Relaxed surfaces of Ge3N4 (P31c)

Miller indices refer to the conventional cell with roughly a = 8.2 Å, c = 5.9 Å. A slab's termination, or an adsorbate's site, needn't be the most stable one. Unless it was free, the lattice is the bulk crystal's, which may come from another functional.

A (10-11) slab (36 Ge and 48 N atoms), relaxed in r2SCAN with the first 30 atoms held:
84
Lattice="8.2148 0 0 4.1074 9.2678 0 0 0 27.4811" pbc="T T F"
N 9.502 4.126 11.412
N 2.879 1.503 11.509
Ge 6.79 2.916 12.092
Ge 4.442 0.857 12.235
N 5.602 7.758 12.249
Ge 8.55 5.454 12.266
Ge 1.668 2.592 12.362
Ge 3.864 7.163 12.415
N 8.215 1.837 12.521
N 6.987 4.624 12.772
N 5.433 2.14 13.071
N 4.107 5.561 13.281
N 8.215 8.744 13.395
N 11.222 8.405 13.485
N 9.541 6.047 13.677
Ge 6.486 8.272 13.782
Ge 7.971 0.698 13.944
N 2.328 3.162 13.993
Ge 5.776 5.269 13.996
Ge 9.608 7.826 14.154
Ge 2.683 4.945 14.267
N 1.494 0.428 14.5
N 6.435 6.772 14.848
Ge 5.501 2.291 14.907
Ge 2.379 1.846 15.278
N 5.394 4.06 15.336
N 7.115 1.529 15.356
N 4.107 1.38 15.674
N 9.502 7.933 15.972
N 2.879 5.309 16.069
N 6.881 6.992 6.905
Ge 10.704 8.274 7.138
N 5.652 3.903 7.615
Ge 5.727 8.016 7.785
Ge 8.668 1.091 7.922
Ge 8.207 6.538 7.938
N 4.04 7.341 7.905
N 6.969 0.711 8.225
Ge 4.094 3.419 8.184
N 9.568 7.513 8.531
N 4.099 1.699 8.71
N 8.188 4.88 8.697
N 2.954 4.617 8.902
N 1.304 2.205 9.12
Ge 6.444 4.431 9.132
Ge 3.86 6.224 9.329
Ge 5.83 1.44 9.426
N 6.395 8.625 9.459
Ge 9.55 4.007 9.565
Ge 2.686 1.119 9.739
N 5.589 5.877 9.931
N 6.434 2.961 10.292
Ge 9.633 7.744 10.35
Ge 6.469 7.282 10.725
N 5.378 0.247 10.767
N 11.24 6.993 10.796
N 8.214 6.817 11.09
Ge 6.776 6.747 16.644
N 1.505 2.505 16.739
Ge 4.444 4.695 16.781
Ge 8.025 1.845 16.921
Ge 9.806 6.347 16.884
Ge 8.583 9.238 16.888
N 8.155 5.605 17.086
N 7.045 8.399 17.403
N 5.325 6.069 17.529
N 0.181 0.221 17.641
N 7.136 2.971 18.122
N 4.123 3.414 18.111
N 5.622 0.492 18.27
Ge 2.346 2.758 18.401
Ge 5.509 2.276 18.457
N 10.51 6.888 18.517
Ge 7.89 4.628 18.647
Ge 11.408 8.464 18.588
Ge 5.877 9.205 18.62
N 9.68 4.257 19.107
N 2.585 1.311 19.381
Ge 5.505 6.3 19.367
Ge 2.697 5.502 19.709
N 4.817 7.984 19.656
N 6.915 5.44 19.972
N 5.354 2.485 20.87
N 5.159 2.53 21.943
